Relaxed structures from a DFT study of an adlayer of NH on Si-terminated TaSi2(10-12)

They can include metastable forms and reference structures, such as a clean host or a free molecule. Learned potentials proposed many of the starting structures, and made any amorphous part.

A slab (H25N25Si60Ta27), relaxed in rev-vdW-DF2 with the first 45 atoms held:
137
Lattice="14.3049 0 0 -4.6427 10.6756 0 0 0 25" pbc="T T F"
Si 10.787 1.638 6
Si 6.519 2.264 6.038
Si -0.298 5.197 6
Si 9.74 5.822 6.038
Si 2.923 8.755 6
Si -1.344 9.381 6.038
Si 13.721 0.529 6.488
Si 2.636 4.087 6.488
Si 5.857 7.646 6.488
Ta 8.317 0.564 6.88
Si 4.068 1.101 6.86
Ta 11.538 4.123 6.88
Si 7.289 4.66 6.86
Ta 0.454 7.681 6.88
Si 10.509 8.218 6.86
Ta 0.257 3.004 7.31
Ta 3.478 6.563 7.31
Ta 6.698 10.121 7.31
Ta 1.67 0.107 7.74
Ta 4.891 3.665 7.74
Ta 8.112 7.224 7.74
Si 9.069 3.049 7.759
Si -2.015 6.607 7.759
Si 1.205 10.166 7.759
Si 12.182 1.921 8.132
Si 1.098 5.48 8.132
Si 4.319 9.038 8.132
Si 6.761 2.045 8.581
Si 2.493 2.671 8.62
Si 9.981 5.604 8.581
Si 5.714 6.229 8.62
Si -1.103 9.162 8.581
Si 8.935 9.788 8.62
Si 9.695 0.936 9.069
Si -1.389 4.494 9.069
Si 1.831 8.053 9.069
Si 0.042 1.508 9.442
Si 3.263 5.067 9.442
Si 6.483 8.625 9.442
Ta 4.291 0.971 9.461
Ta 7.512 4.53 9.461
Ta 10.733 8.088 9.461
Ta 10.536 3.411 9.891
Ta -0.548 6.97 9.891
Ta 2.672 10.528 9.891
Ta 11.91 0.478 10.308
Si 5.026 3.452 10.32
Ta 0.831 4.048 10.306
Si 8.24 7.019 10.313
Ta 4.034 7.598 10.326
Si -2.847 10.551 10.321
Si 8.181 2.362 10.627
Si 11.405 5.923 10.619
Si 0.295 9.453 10.687
Si 12.825 2.886 11.219
Si 2.681 2.504 11.311
Si 5.923 6.079 11.317
Si 9.143 9.628 11.314
Si 4.925 9.99 11.263
Si 1.694 6.488 11.354
Si 8.855 4.902 11.539
Si 5.667 1.323 11.569
Si -2.144 8.402 11.577
Si 10.235 1.831 11.94
Si -0.916 5.323 11.905
Si 2.351 9.027 11.972
Ta 0.391 1.26 12.145
Ta 3.583 4.851 12.098
Ta 6.831 8.427 12.126
Ta 3.359 0.185 12.343
Ta 6.612 3.743 12.344
Ta 9.848 7.281 12.319
Ta 11.058 4.404 12.614
Ta 7.914 0.976 12.716
Ta 0.054 8.132 12.957
N 4.866 3.681 13.54
N -0.755 6.218 13.502
N 1.679 0.008 13.616
N 10.272 2.757 13.624
N 8.13 7.218 13.555
N 2.369 10.003 13.644
N 0.329 2.855 13.911
N 10.78 6.053 13.863
N 3.844 6.325 13.91
N 6.971 10.001 13.925
Si 5.186 10.259 13.893
Si 4.2 2.092 14.015
N 7.598 2.617 13.962
Si 1.911 3.714 13.977
Si 2.093 6.407 13.975
Si 13.097 0.399 14.135
Si 7.44 5.646 14.099
H -0.032 5.734 14.073
Si 5.242 7.476 14.082
N -0.311 9.886 14.06
H 10.937 2.169 14.165
Si -3.65 9.084 14.153
H 3.012 9.394 14.196
Si -1.387 3.421 14.347
H 5.026 4.215 14.408
H 8.245 7.784 14.409
H 1.819 0.596 14.459
H 10.02 5.728 14.517
H 6.804 2.304 14.576
N 1.208 7.7 14.568
H 0.486 2.239 14.728
H 4.016 5.688 14.702
Si -2.078 6.362 14.72
H -1.058 9.671 14.733
H 7.036 9.389 14.754
Si 8.999 3.072 14.913
N 4.681 8.909 14.909
Si 1.132 10.414 14.938
N 2.795 2.531 14.953
N 1.621 5.093 14.98
N 5.381 1.416 15.137
N 12.551 1.841 15.075
N 6.228 6.42 15.118
N 9.403 9.889 15.126
N 8.597 4.786 15.15
N -2.454 8.021 15.212
H 1.466 8.297 15.464
N -1.566 4.871 15.553
H 11.755 1.785 15.744
H 4.077 9.031 15.735
H 1.022 5.196 15.803
H 2.898 2.748 15.948
H 5.866 5.993 15.973
H -2.021 8.429 16.047
H 9.005 9.47 15.97
H 5.506 1.798 16.076
N 9.672 2.174 16.122
H 8.771 5.151 16.091
N 1.749 9.615 16.258
H -1.918 4.619 16.482
H 9.243 2.106 17.046
H 1.396 9.819 17.194

A slab (H27N27Si60Ta27), relaxed in rev-vdW-DF2 with the first 45 atoms held:
141
Lattice="14.3049 0 0 -4.6427 10.6756 0 0 0 25" pbc="T T F"
Si 10.787 1.638 6
Si 6.519 2.264 6.038
Si -0.298 5.197 6
Si 9.74 5.822 6.038
Si 2.923 8.755 6
Si -1.344 9.381 6.038
Si 13.721 0.529 6.488
Si 2.636 4.087 6.488
Si 5.857 7.646 6.488
Ta 8.317 0.564 6.88
Si 4.068 1.101 6.86
Ta 11.538 4.123 6.88
Si 7.289 4.66 6.86
Ta 0.454 7.681 6.88
Si 10.509 8.218 6.86
Ta 0.257 3.004 7.31
Ta 3.478 6.563 7.31
Ta 6.698 10.121 7.31
Ta 1.67 0.107 7.74
Ta 4.891 3.665 7.74
Ta 8.112 7.224 7.74
Si 9.069 3.049 7.759
Si -2.015 6.607 7.759
Si 1.205 10.166 7.759
Si 12.182 1.921 8.132
Si 1.098 5.48 8.132
Si 4.319 9.038 8.132
Si 6.761 2.045 8.581
Si 2.493 2.671 8.62
Si 9.981 5.604 8.581
Si 5.714 6.229 8.62
Si -1.103 9.162 8.581
Si 8.935 9.788 8.62
Si 9.695 0.936 9.069
Si -1.389 4.494 9.069
Si 1.831 8.053 9.069
Si 0.042 1.508 9.442
Si 3.263 5.067 9.442
Si 6.483 8.625 9.442
Ta 4.291 0.971 9.461
Ta 7.512 4.53 9.461
Ta 10.733 8.088 9.461
Ta 10.536 3.411 9.891
Ta -0.548 6.97 9.891
Ta 2.672 10.528 9.891
Si 5.081 3.441 10.33
Si 8.302 7 10.33
Si -2.782 10.558 10.33
Ta 11.942 0.497 10.483
Ta 0.858 4.056 10.483
Ta 4.078 7.614 10.483
Si 8.18 2.325 10.667
Si 11.4 5.883 10.667
Si 0.316 9.442 10.667
Si 2.792 2.419 11.106
Si 6.013 5.977 11.107
Si 9.233 9.536 11.106
Si 12.712 3.017 11.338
Si 1.628 6.575 11.338
Si 4.848 10.134 11.338
Si 5.671 1.353 11.542
Si 8.892 4.912 11.543
Si -2.192 8.47 11.542
Ta 0.298 1.331 12.027
Ta 3.518 4.89 12.027
Ta 6.739 8.448 12.027
Si 10.192 2.085 12.052
Si -0.891 5.644 12.052
Si 2.329 9.202 12.052
Ta 3.419 0.132 12.478
Ta 6.639 3.69 12.478
Ta 9.86 7.249 12.478
Ta 7.942 1.11 12.923
Ta 11.163 4.67 12.923
Ta 0.079 8.228 12.923
Si 11.976 0.331 13.197
Si 0.892 3.889 13.197
Si 4.113 7.448 13.197
Si 3.867 2.575 13.27
Si 7.088 6.133 13.27
Si -3.997 9.692 13.27
N 1.638 0.423 13.496
N 4.859 3.981 13.496
N 8.08 7.54 13.496
N 9.607 3.079 13.63
N -1.478 6.638 13.63
N 1.743 10.196 13.63
N 2.458 3.407 13.802
N 5.679 6.966 13.802
N 8.899 10.524 13.802
N -0.077 2.552 13.854
N 3.143 6.111 13.854
N 6.364 9.67 13.854
Si 12.543 2.883 14.102
Si 1.458 6.442 14.102
Si 4.678 10 14.102
N 6.746 2.216 14.239
N 9.967 5.774 14.24
N -1.117 9.333 14.24
N 4.142 1.244 14.354
H 9.862 2.399 14.374
N 7.363 4.802 14.354
H -1.223 5.957 14.374
N 10.584 8.361 14.354
H 1.997 9.515 14.374
H 1.641 0.808 14.452
H 4.861 4.367 14.452
H 8.082 7.925 14.452
N 11.822 1.435 14.581
N 0.737 4.993 14.581
N 3.958 8.552 14.581
H 13.64 0.303 14.717
H 0.407 2.243 14.709
H 2.556 3.861 14.717
H 3.627 5.802 14.71
H 5.777 7.42 14.717
H 6.848 9.36 14.71
Si 5.806 0.822 14.811
Si 9.027 4.38 14.812
Si -2.057 7.939 14.812
N 8.924 0.745 14.858
N 12.146 4.304 14.858
N 1.061 7.862 14.858
H 7.31 2.556 15.038
H 10.531 6.115 15.039
H -0.553 9.674 15.039
H 3.503 1.113 15.146
H 10.951 1.418 15.127
H 6.724 4.671 15.146
H -0.134 4.976 15.126
H 9.945 8.23 15.146
H 3.087 8.534 15.126
H 8.333 0.777 15.7
H 11.555 4.337 15.7
H 0.47 7.894 15.7
N 5.998 0.119 16.261
N 9.22 3.677 16.261
N -1.865 7.236 16.262
H 5.813 0.55 17.163
H 9.034 4.109 17.163
H -2.05 7.668 17.164

A slab (H27N27Si60Ta27), relaxed in rev-vdW-DF2 with the first 45 atoms held:
141
Lattice="14.3049 0 0 -4.6427 10.6756 0 0 0 25" pbc="T T F"
Si 10.787 1.638 6
Si 6.519 2.264 6.038
Si -0.298 5.197 6
Si 9.74 5.822 6.038
Si 2.923 8.755 6
Si -1.344 9.381 6.038
Si 13.721 0.529 6.488
Si 2.636 4.087 6.488
Si 5.857 7.646 6.488
Ta 8.317 0.564 6.88
Si 4.068 1.101 6.86
Ta 11.538 4.123 6.88
Si 7.289 4.66 6.86
Ta 0.454 7.681 6.88
Si 10.509 8.218 6.86
Ta 0.257 3.004 7.31
Ta 3.478 6.563 7.31
Ta 6.698 10.121 7.31
Ta 1.67 0.107 7.74
Ta 4.891 3.665 7.74
Ta 8.112 7.224 7.74
Si 9.069 3.049 7.759
Si -2.015 6.607 7.759
Si 1.205 10.166 7.759
Si 12.182 1.921 8.132
Si 1.098 5.48 8.132
Si 4.319 9.038 8.132
Si 6.761 2.045 8.581
Si 2.493 2.671 8.62
Si 9.981 5.604 8.581
Si 5.714 6.229 8.62
Si -1.103 9.162 8.581
Si 8.935 9.788 8.62
Si 9.695 0.936 9.069
Si -1.389 4.494 9.069
Si 1.831 8.053 9.069
Si 0.042 1.508 9.442
Si 3.263 5.067 9.442
Si 6.483 8.625 9.442
Ta 4.291 0.971 9.461
Ta 7.512 4.53 9.461
Ta 10.733 8.088 9.461
Ta 10.536 3.411 9.891
Ta -0.548 6.97 9.891
Ta 2.672 10.528 9.891
Si 5.08 3.439 10.333
Si 8.301 6.999 10.328
Si -2.788 10.559 10.325
Ta 11.941 0.501 10.481
Ta 0.86 4.057 10.488
Ta 4.077 7.617 10.498
Si 8.182 2.324 10.666
Si 11.404 5.882 10.669
Si 0.304 9.441 10.665
Si 2.795 2.419 11.109
Si 6.013 5.974 11.111
Si 9.232 9.536 11.105
Si 12.712 3.027 11.341
Si 1.632 6.58 11.346
Si 4.849 10.137 11.343
Si 5.673 1.346 11.547
Si 8.894 4.911 11.545
Si -2.203 8.47 11.538
Ta 0.297 1.339 12.027
Ta 3.521 4.888 12.037
Si -0.877 5.63 12.044
Ta 6.743 8.446 12.027
Si 2.31 9.182 12.02
Si 10.194 2.097 12.053
Ta 3.413 0.123 12.468
Ta 6.64 3.684 12.482
Ta 9.853 7.248 12.476
Ta 7.956 1.122 12.929
Ta 11.175 4.693 12.937
Ta 0.064 8.205 12.933
Si 11.986 0.344 13.183
Si 0.911 3.894 13.205
Si 4.113 7.441 13.214
Si 3.88 2.562 13.275
Si 7.084 6.128 13.275
Si -3.991 9.705 13.258
N 1.641 0.438 13.494
N 4.864 3.974 13.505
N 8.075 7.533 13.498
N 9.616 3.094 13.631
N -1.5 6.631 13.629
N 1.809 10.175 13.592
N 2.469 3.392 13.813
N 5.677 6.957 13.818
N 6.39 9.674 13.848
N 8.909 10.546 13.786
N -0.073 2.564 13.854
N 3.137 6.112 13.879
Si 12.549 2.898 14.106
Si 1.451 6.451 14.143
Si 4.71 10.012 14.09
N -1.134 9.326 14.235
N 6.742 2.178 14.279
N 9.967 5.782 14.254
N 10.561 8.369 14.322
H 2.186 9.54 14.311
N 4.16 1.222 14.352
H 9.878 2.415 14.372
N 7.362 4.791 14.353
H -1.223 5.958 14.368
H 1.644 0.813 14.453
H 4.868 4.353 14.464
H 8.091 7.915 14.454
N 11.825 1.447 14.567
N 0.753 4.986 14.604
N 3.978 8.57 14.583
H 13.649 0.315 14.705
H 0.409 2.248 14.707
H 2.569 3.845 14.728
H 3.63 5.785 14.722
H 5.786 7.416 14.729
H 6.878 9.37 14.703
Si 5.814 0.753 14.792
Si 9.031 4.386 14.815
N 0.972 7.847 14.842
Si -2.098 7.952 14.825
N 8.955 0.752 14.852
N 12.163 4.31 14.89
H -0.596 9.685 15.043
H 3.513 1.079 15.136
H 10.955 1.418 15.113
H 7.305 2.529 15.074
H 6.727 4.66 15.149
H -0.144 4.945 15.106
H 10.509 6.15 15.061
H 9.96 8.266 15.15
H 3.18 8.557 15.22
H 8.408 0.819 15.716
H 11.531 4.311 15.704
H 0.93 8.479 15.653
N 1.314 10.587 16.188
N 9.206 3.663 16.261
N -2.32 7.421 16.343
H -1.579 7.124 16.974
H 5.751 0.292 17.11
H 9.088 4.122 17.161

A slab (H27N27Si60Ta27), relaxed in rev-vdW-DF2 with the first 45 atoms held:
141
Lattice="14.3049 0 0 -4.6427 10.6756 0 0 0 25" pbc="T T F"
Si 10.787 1.638 6
Si 6.519 2.264 6.038
Si -0.298 5.197 6
Si 9.74 5.822 6.038
Si 2.923 8.755 6
Si -1.344 9.381 6.038
Si 13.721 0.529 6.488
Si 2.636 4.087 6.488
Si 5.857 7.646 6.488
Ta 8.317 0.564 6.88
Si 4.068 1.101 6.86
Ta 11.538 4.123 6.88
Si 7.289 4.66 6.86
Ta 0.454 7.681 6.88
Si 10.509 8.218 6.86
Ta 0.257 3.004 7.31
Ta 3.478 6.563 7.31
Ta 6.698 10.121 7.31
Ta 1.67 0.107 7.74
Ta 4.891 3.665 7.74
Ta 8.112 7.224 7.74
Si 9.069 3.049 7.759
Si -2.015 6.607 7.759
Si 1.205 10.166 7.759
Si 12.182 1.921 8.132
Si 1.098 5.48 8.132
Si 4.319 9.038 8.132
Si 6.761 2.045 8.581
Si 2.493 2.671 8.62
Si 9.981 5.604 8.581
Si 5.714 6.229 8.62
Si -1.103 9.162 8.581
Si 8.935 9.788 8.62
Si 9.695 0.936 9.069
Si -1.389 4.494 9.069
Si 1.831 8.053 9.069
Si 0.042 1.508 9.442
Si 3.263 5.067 9.442
Si 6.483 8.625 9.442
Ta 4.291 0.971 9.461
Ta 7.512 4.53 9.461
Ta 10.733 8.088 9.461
Ta 10.536 3.411 9.891
Ta -0.548 6.97 9.891
Ta 2.672 10.528 9.891
Ta 11.928 0.475 10.327
Si 5.097 3.455 10.334
Si 8.239 6.983 10.313
Si -2.814 10.577 10.347
Ta 4.057 7.612 10.38
Ta 0.873 4.049 10.511
Si 11.37 5.902 10.64
Si 8.211 2.327 10.69
Si 0.279 9.434 10.695
Si 2.822 2.424 11.163
Si 12.71 2.918 11.342
Si 6.002 6.009 11.264
Si 9.153 9.602 11.269
Si 1.686 6.593 11.386
Si 4.883 10.075 11.367
Si 5.718 1.37 11.527
Si -2.237 8.478 11.502
Si 8.905 4.889 11.572
Si 10.306 1.945 11.912
Si -0.925 5.416 11.862
Ta 3.619 4.901 12.045
Ta 6.74 8.386 12.041
Ta 0.274 1.28 12.056
Si 2.254 9.208 12.053
Ta 9.832 7.352 12.328
Ta 3.459 0.115 12.505
Ta 6.715 3.661 12.505
Ta 11.15 4.603 12.832
Ta -0.137 8.045 12.943
Ta 8.117 1.134 12.984
Si 1.085 3.925 13.192
Si 4.011 2.577 13.301
N 1.593 0.249 13.52
N -1.338 6.261 13.474
N 9.884 2.902 13.572
N 4.983 3.986 13.556
N 8.133 7.364 13.575
N 2.148 10.192 13.592
Si 7.074 6.011 13.693
N 2.62 3.437 13.848
Si -3.819 9.379 13.784
N 6.799 9.745 13.839
Si 12.834 0.199 13.911
N 0.125 2.623 13.871
N 3.468 6.262 13.871
Si 1.747 6.574 13.943
Si 4.862 7.392 13.889
Si 12.736 2.898 14.023
H -0.596 5.752 14.033
N -0.865 9.462 14.013
Si 5.082 10.074 14.004
H 10.386 2.214 14.167
N 6.811 2.089 14.307
H 2.591 9.571 14.295
H 1.668 0.75 14.417
N 4.246 1.228 14.366
H 8.242 7.935 14.431
H 5.004 4.43 14.486
N 7.695 4.538 14.454
N 0.948 5.157 14.457
H 9.457 6.222 14.529
N -3.363 7.847 14.493
N 10.177 5.503 14.625
N 9.13 0.743 14.743
H 3.69 5.69 14.698
N 1.031 7.879 14.653
H 6.988 9.155 14.663
Si 5.904 0.629 14.765
H 0.525 2.299 14.762
H 2.725 3.9 14.756
N 4.404 8.735 14.822
N 12.236 1.513 14.872
Si 9.298 3.977 14.918
N 12.202 4.276 14.867
N 5.869 6.364 14.894
N 9.202 9.834 14.907
Si -2.465 6.249 15.014
H -0.673 9.624 15.011
H 7.324 2.415 15.139
H 3.619 1.104 15.17
H 7.038 4.309 15.208
H 0.431 5.116 15.346
H 10.254 7.84 15.266
H 1.115 8.583 15.418
H 9.23 1.404 15.554
H 11.52 1.519 15.605
H 11.616 3.936 15.657
H 3.886 8.845 15.697
H 6.148 6.642 15.836
H 9.445 10.108 15.863
N 1.327 10.419 16.143
N 9.503 3.052 16.254
N -1.735 6.419 16.468
H -1.65 7.365 16.848
H 5.7 0.09 17.062
H 9.399 3.41 17.202
